Relaxed surfaces of SrZn4S5 (P213)

Miller indices refer to the conventional cell with roughly a = 9.4 Å. A slab's termination, or an adsorbate's site, needn't be the most stable one. Unless it was free, the lattice is the bulk crystal's, which may come from another functional.

A (211) slab (60 S, 12 Sr and 48 Zn atoms), relaxed in r2SCAN+rVV10 with the first 44 atoms held:
120
Lattice="13.2941 0 0 0 16.2819 0 0 0 26.9732" pbc="T T F"
Zn 7.586 11.828 11.538
Zn 10.508 9.305 11.598
S 9.307 13.439 11.623
S 12.452 15.938 11.594
Zn 5.134 14.733 11.827
S 1.598 2.584 11.923
Zn 2.348 4.828 12.144
S 11.236 3.335 12.189
S 4.258 8.762 12.162
Zn 3.905 11.132 12.244
Zn 8.741 15.682 12.163
S 2.864 15.273 12.272
Zn 11.483 5.705 12.454
S 8.372 9.846 12.545
S 5.695 12.6 12.63
Sr 1.364 8.698 12.867
Zn 6.066 1.871 13.036
S 0.46 5.945 13.112
S 6.647 15.938 13.053
Zn 0 11.828 13.165
S 12.029 9.846 13.342
Zn 2.384 0.973 13.457
S 4.166 5.083 13.512
Zn 7.876 5.705 13.461
S 7.77 3.335 13.808
S 2.2 11.372 13.881
Zn 12.175 15.682 13.852
S 9.971 0.19 13.999
Zn 9.971 2.507 13.999
S 9.971 6.459 13.999
Zn 4.442 7.298 14.024
Sr 9.971 11.898 13.999
Sr 0 3.27 14.343
S 4.276 1.746 14.549
S 12.359 13.439 14.612
Zn 7.623 9.305 14.734
S 6.647 7.173 14.818
Sr 1.96 14.125 14.786
Zn 6.11 12.725 14.936
S 0.663 0.517 15.004
Zn 3.861 3.878 15.435
Zn 0.939 6.401 15.375
S 5.804 10.511 15.431
S 2.66 8.011 15.461
S 2.583 2.57 7.699
S 8.305 8.145 7.937
Zn 0.92 1.128 8.12
S 9.525 4.44 8.241
S 0.06 5.504 8.287
S 4.601 8.701 8.309
S 10.996 14.194 8.292
Zn 11.664 4.039 8.483
S 1.581 15.339 8.609
Zn 2.014 4.435 8.689
Zn 8.976 10.061 8.757
S 12.195 1.824 8.867
Zn 9.468 6.557 8.897
Sr 8.199 14.163 8.911
Zn 4.794 10.767 9.017
S 7.099 11.429 9.281
Zn 11.193 16.038 9.51
Zn 12.872 7.252 9.593
S 5.529 15.159 9.56
S 10.924 10.542 9.683
Sr 3.433 0.875 9.913
Zn 3.294 8.023 9.99
S 1.113 8.863 9.961
Zn 1.326 11.113 10.056
S 3.359 12.049 10.141
Zn 11.123 12.796 10.072
S 8.982 0.577 10.174
S 3.306 5.638 10.189
Sr 6.656 8.498 10.357
Zn 6.713 0.529 10.476
S 10.91 7.146 10.714
Zn 1.032 14.802 10.713
Sr 8.609 3.42 10.759
S 5.655 2.576 10.856
S 0.002 12.678 11.027
Zn 12.792 1.915 11.135
S 7.265 5.907 11.246
Zn 5.25 4.885 11.333
Zn 11.766 9.405 15.662
S 8.237 13.485 15.764
Zn 8.638 15.848 15.806
S 10.845 3.337 16.002
Zn 10.352 5.766 16.111
Zn 2.278 10.256 16.072
S 9.519 9.793 16.164
S 4.546 14.178 16.187
S 1.764 4.374 16.281
Zn 4.697 0.488 16.438
S 12.359 6.895 16.702
Sr 7.86 3.256 16.79
S 0.102 10.347 16.873
Zn 12.82 12.542 16.851
S 6.906 0.542 17.007
Zn 6.636 6.423 17.006
S 5.302 4.493 17.166
Zn 9 11.821 17.324
Zn 11.594 1.729 17.394
Zn 1.27 0.114 17.452
Zn 3.107 12.971 17.542
S 10.014 0.127 17.742
Zn 5.621 10.255 17.691
S 1.12 14.057 17.695
S 8.809 5.903 17.788
Sr 3.432 6.476 18.003
S 3.232 1.114 18.077
S 3.389 10.857 18.053
Sr 6.667 14.175 18.134
Zn 10.905 14.529 18.105
Zn 0.121 5.688 18.211
Zn 1.764 2.986 18.36
S 11.016 12.432 18.376
S 5.805 8.037 18.492
Sr 8.529 8.676 18.694
S 13.27 1.53 18.763
S 7.358 11.42 18.883
S 1.479 4.934 19.696

A (201) slab (60 S, 12 Sr and 48 Zn atoms), relaxed in r2SCAN+rVV10:
120
Lattice="9.4004 0 0 0 21.0198 0 0 0 27.7698" pbc="T T F"
S 0.5 16.958 7.64
S 5.099 12.491 7.714
Sr 8.215 19.412 7.816
Sr 1.143 13.968 7.998
S 6.048 0.245 8.115
S 8.986 2.954 8.277
S 1.686 5.642 8.48
Zn 3.851 10.886 8.483
Zn 8.877 5.225 8.553
S 4.196 8.71 9.003
Zn 7.399 1.673 9.223
S 7.82 10.263 9.245
S 7.143 6.407 9.316
Zn 6.517 12.158 9.448
S 3.249 15.177 9.392
Zn 8.542 16.402 9.382
Zn 1.402 3.655 9.634
Zn 1.957 17.03 9.559
S 1.912 11.646 9.652
Zn 6.342 8.646 9.81
S 8.171 14.138 9.769
S 6.722 17.897 9.764
Zn 5.404 19.953 9.813
Zn 1.908 20.83 9.793
Zn 2.714 7.095 9.925
S 3.184 19.016 9.878
S 2.8 1.856 9.985
Zn 5.732 4.938 10.202
S 9.09 20.719 10.271
Zn 0.156 10.417 10.73
Zn 2.964 13.39 10.851
Sr 5.652 15.417 10.902
S 6.363 2.875 10.966
S 3.851 5.496 11.197
Zn 8.369 18.708 11.289
S 1.312 8.366 11.387
S 0.496 16.979 11.378
S 5.117 12.595 11.515
Zn 4.384 1.865 11.664
Sr 3.655 10.098 11.661
Zn 9.101 14.746 11.874
S 0.409 4.249 11.96
Sr 8.391 6.828 12.017
S 5.2 20.729 12.055
Zn 3.486 19.115 12.247
S 6.028 8.526 12.293
Sr 0.909 1.387 12.37
S 8.766 11.357 12.647
Zn 7.724 3.52 12.742
S 1.661 13.91 12.716
Zn 4.926 6.55 12.944
S 4.217 17.056 13.032
S 7.318 14.927 13.382
S 7.7 18.742 13.488
S 3.302 2.588 13.662
Zn 1.62 8.287 13.721
Zn 7.478 9.789 13.693
Zn 5.737 13.159 13.721
Zn 1.889 4.515 13.776
S 1.941 20.011 13.793
S 6.642 5.213 13.977
Zn 1.037 12.064 14.048
Zn 6.321 16.937 14.049
Zn 6.589 20.709 13.994
S 8.002 1.616 14.108
Zn 2.778 15.435 14.076
S 2.999 6.482 14.281
S 2.618 10.297 14.388
S 8.917 8.168 14.738
Zn 0.226 18.674 14.826
Zn 3.024 0.684 15.028
S 6.361 11.314 15.054
S 4.065 13.867 15.122
Sr 5.609 2.817 15.4
Zn 8.186 6.109 15.523
S 1.328 16.698 15.477
S 0.5 4.495 15.715
Sr 3.691 18.396 15.753
S 5.109 20.975 15.81
Zn 4.401 10.478 15.896
Zn 9.085 2.339 16.106
Sr 8.355 15.125 16.108
S 0.417 12.629 16.254
S 5.196 8.245 16.392
S 6.013 16.858 16.383
Zn 3.669 6.516 16.481
S 8.552 19.728 16.572
S 1.662 1.329 16.804
Sr 0.952 9.807 16.868
Zn 7.665 11.833 16.918
Zn 4.856 14.806 17.04
S 4.39 4.505 17.499
Zn 1.032 20.285 17.567
S 7.5 2.348 17.784
Zn 7.415 18.128 17.845
S 7.884 6.208 17.892
Zn 6.608 4.394 17.976
Zn 0.704 5.271 17.957
S 2.022 7.327 18.006
S 3.471 11.086 18.001
Zn 1.642 16.578 17.96
Zn 6.102 0.549 18.136
S 6.612 13.578 18.118
Zn 6.657 8.194 18.211
Zn 1.817 13.066 18.321
Zn 3.841 8.822 18.388
S 7.949 10.047 18.378
Zn 2.699 2.531 18.546
S 3.119 14.961 18.525
S 2.443 18.817 18.453
S 8.897 16.513 18.767
Zn 4.177 19.999 19.217
Zn 8.551 14.338 19.287
S 6.386 19.582 19.29
S 4.286 1.25 19.493
S 1.348 3.959 19.655
Sr 5.843 11.256 19.772
Sr 3.514 5.812 19.954
S 5.2 8.266 20.13
S 0.399 12.733 20.056

A (111) slab (40 S, 8 Sr and 32 Zn atoms), relaxed in r2SCAN+rVV10 with the first 32 atoms held:
80
Lattice="13.2941 0 0 6.6471 11.513 0 0 0 25.7114" pbc="T T F"
S 12.342 4.387 10.995
S 16.618 8.495 10.995
S 10.923 10.144 10.995
Zn 3.861 0.937 11.12
Zn 10.552 2.875 11.12
Zn 5.528 7.701 11.12
S 10.905 0.613 11.833
S 1.725 1.762 11.833
Zn 6.647 3.838 11.756
S 7.31 9.138 11.833
Sr 8.011 0.787 12.52
Sr 3.324 4.182 12.52
Sr 8.607 6.544 12.52
S 5.382 2.028 12.584
S 8.847 3.647 12.584
S 5.712 5.839 12.584
Zn 12.757 5.274 13.127
Zn 15.642 8.411 13.127
Zn 11.483 9.341 13.127
S 14.892 6.222 13.667
S 11.236 7.018 13.667
S 13.754 9.786 13.667
Zn 14.27 1.983 14.077
Zn 7.876 9.677 14.077
Zn 17.736 11.367 14.077
S 12.452 3.351 14.332
S 17.46 9.108 14.332
S 9.971 10.567 14.332
S 0 0 14.867
Zn 5.134 2.293 14.954
Zn 8.741 3.3 14.954
Zn 6.066 5.92 14.954
Zn 2.136 0.78 8.197
Zn 11.551 1.46 8.197
S 13.691 2.204 8.2
Zn 6.255 9.273 8.197
S 8.358 10.068 8.2
S 17.834 10.754 8.2
S 4.202 1.374 8.774
S 10.003 2.952 8.774
S 5.736 7.187 8.774
Zn 8.008 2.002 9.074
Zn 4.377 3.577 9.074
Zn 7.556 5.934 9.074
S 13.294 7.675 9.133
S 6.647 3.838 9.347
S 15.92 4.84 9.657
S 9.526 6.819 9.657
S 14.437 11.367 9.657
Zn 11.725 6.246 9.905
Zn 15.316 7.031 9.905
Zn 12.841 9.749 9.905
Zn 14.224 3.317 10.179
Zn 9.055 9.049 10.179
Zn 16.603 10.66 10.179
Sr 0 0 10.515
S 9.303 1.007 15.15
S 2.867 2.953 15.15
S 7.771 7.553 15.15
S 6.647 3.838 15.569
Zn 15.718 5.25 15.752
Zn 9.981 6.789 15.752
Zn 14.183 10.987 15.752
Sr 13.294 7.675 15.966
S 5.663 0.566 16.444
S 9.972 4.622 16.444
S 4.306 6.325 16.444
Zn 12.184 3.882 16.571
Zn 17.134 8.61 16.571
Zn 10.564 10.534 16.571
Zn 0 0 17.23
S 14.005 5.221 17.297
S 10.813 8.287 17.297
S 15.064 9.518 17.297
Sr 10.053 0.318 17.919
Sr 1.896 2.648 17.919
Sr 7.992 8.547 17.919
S 12.393 2.004 18.009
S 18.657 9.73 18.009
S 8.833 11.292 18.009

A (221) slab (80 S, 16 Sr and 64 Zn atoms), relaxed in r2SCAN+rVV10 with the first 78 atoms held:
160
Lattice="13.2941 0 0 6.6471 19.9412 0 0 0 29.8773" pbc="T T F"
Zn 12.757 7.608 11.94
S 10.905 2.77 11.964
S 11.236 9.433 11.985
S 15.954 15.14 11.957
S 4.166 11.625 12.057
S 16.618 18.989 12.145
S 14.892 8.666 12.202
S 5.382 4.336 12.301
Zn 18.822 18.259 12.482
Sr 8.011 3.125 12.577
Zn 14.233 13.776 12.817
S 7.31 19.836 12.777
S 7.77 10.368 13.307
S 12.342 15.037 13.263
Zn 6.066 8.727 13.523
S 12.452 6.085 13.623
Zn 14.27 4.699 13.75
Sr 13.294 10.624 13.781
Zn 10.552 13.616 13.795
Zn 9.971 9.802 13.941
Zn 4.836 0.443 13.967
Zn 6.647 14.715 14.146
Sr 8.607 17.527 14.143
Zn 8.741 6.205 14.236
Zn 15.642 19.488 14.22
Zn 11.089 2.65 14.329
Zn 17.155 11.751 14.323
S 7.107 1.018 14.366
Zn 15.678 8.237 14.384
S 5.712 16.866 14.398
Zn 5.134 5.236 14.51
S 2.864 5.934 14.561
Zn 1.229 1.024 14.789
S 3.324 1.95 14.793
S 6.647 6.928 14.815
S 4.276 9.498 14.83
S 15.02 12.739 14.784
Sr 16.618 15.254 14.786
S 13.294 3.006 15.05
S 8.847 14.757 14.994
S 9.307 4.062 15.091
S 10.905 11.633 15.097
Zn 12.757 16.471 15.074
S 11.236 18.296 15.119
S 10.813 0.546 15.19
S 9.971 7.91 15.279
S 14.892 17.529 15.336
S 5.382 13.199 15.435
Zn 12.175 7.181 15.615
Sr 8.011 11.988 15.71
S 13.958 8.757 15.91
Zn 7.586 2.697 15.951
S 5.695 3.958 16.397
S 7.77 19.23 16.441
Zn 6.066 17.589 16.656
S 12.452 14.948 16.757
Zn 3.905 2.537 16.929
Zn 14.27 13.562 16.883
Sr 13.294 19.487 16.915
Zn 4.836 9.306 17.1
Zn 9.971 18.665 17.075
Zn 13.294 3.637 17.279
Sr 15.254 6.448 17.277
Zn 8.995 8.41 17.354
Zn 8.741 15.068 17.369
Zn 10.508 0.672 17.456
S 12.359 5.787 17.531
S 7.107 9.881 17.499
Zn 11.089 11.513 17.463
Zn 15.678 17.099 17.517
Zn 5.134 14.099 17.643
S 16.158 14.797 17.695
S 8.372 1.66 17.918
Sr 9.971 4.175 17.92
Zn 14.523 9.887 17.923
S 16.618 10.813 17.926
S 6.647 15.791 17.948
S 17.57 18.36 17.963
S 13.705 3.368 8.097
Zn 11.563 2.656 8.256
Zn 2.168 2.022 8.437
S 9.998 4.198 8.487
Zn 4.398 4.841 8.655
S 11.201 0.495 8.847
S 6.619 5.368 8.782
S 2.797 6.344 8.788
S 4.257 2.591 8.875
Zn 7.9 3.546 8.984
S 8.352 19.789 9.05
Zn 19.552 19.029 9.268
Zn 14.261 5.205 9.495
S 12.361 6.392 10.039
S 7.79 1.514 10.084
S 5.746 17.151 10.376
S 13.303 17.714 10.571
Zn 6.22 0.007 10.695
Zn 9.95 0.931 10.737
Zn 10.731 4.888 10.656
Sr 13.35 1.935 10.851
Sr 8.6 8.546 10.93
Zn 6.621 5.915 11.044
Zn 7.572 16.034 10.984
S 13.755 12.199 11.134
Zn 3.863 2.917 11.202
Zn 9.073 19.317 11.184
S 5.826 8.104 11.259
Zn 11.59 11.572 11.289
S 9.541 17.025 11.342
Zn 15.489 10.749 11.498
S 9.995 13.105 11.467
Zn 15.316 17.28 11.485
S 1.793 3.991 11.603
Sr 3.414 6.494 11.609
S 4.303 0.616 11.717
Zn 17.697 13.791 11.653
Zn 11.746 16.525 11.685
S 8.889 5.887 11.834
S 6.67 14.089 11.826
Zn 8.034 12.265 12.138
S 13.295 11.853 18.071
S 4.222 0.581 18.187
S 2.165 3.612 18.215
Zn 6.153 5.439 18.209
S 4.598 7.214 18.243
S 10.878 9.373 18.182
S 9.322 12.934 18.175
S 9.961 16.816 18.403
S 8.26 6.43 18.495
S 12.109 2.05 18.563
Zn 12.174 16.122 18.734
Sr 1.481 0.761 18.902
S 13.992 17.633 19.015
Zn 7.53 11.607 19.133
S 5.685 12.878 19.547
S 14.397 8.151 19.579
Zn 7.751 2.899 19.813
S 5.702 3.69 19.797
Zn 12.555 6.675 19.897
Zn 3.926 11.449 20.059
Zn 3.374 7.72 20.242
Zn 2.064 4.58 20.338
Sr 6.687 8.545 20.256
Zn 13.304 12.556 20.327
Zn 11.71 3.371 20.429
Sr 15.161 15.341 20.413
Zn 10.503 9.603 20.468
S 12.384 14.701 20.601
S 9.541 3.73 20.911
Zn 9.025 6.092 20.895
S 8.459 10.658 21.018
Sr 10.054 13.045 21.029
S 13.272 4.718 21.174
S 10.862 7.411 21.194
S 15.474 12.598 21.193
Zn 5.589 5.319 21.367
S 4.192 9.515 21.399
S 3.38 5.823 21.612
S 12.033 11.054 21.569
Sr 14.664 9.946 21.926
S 7.229 6.491 22.218
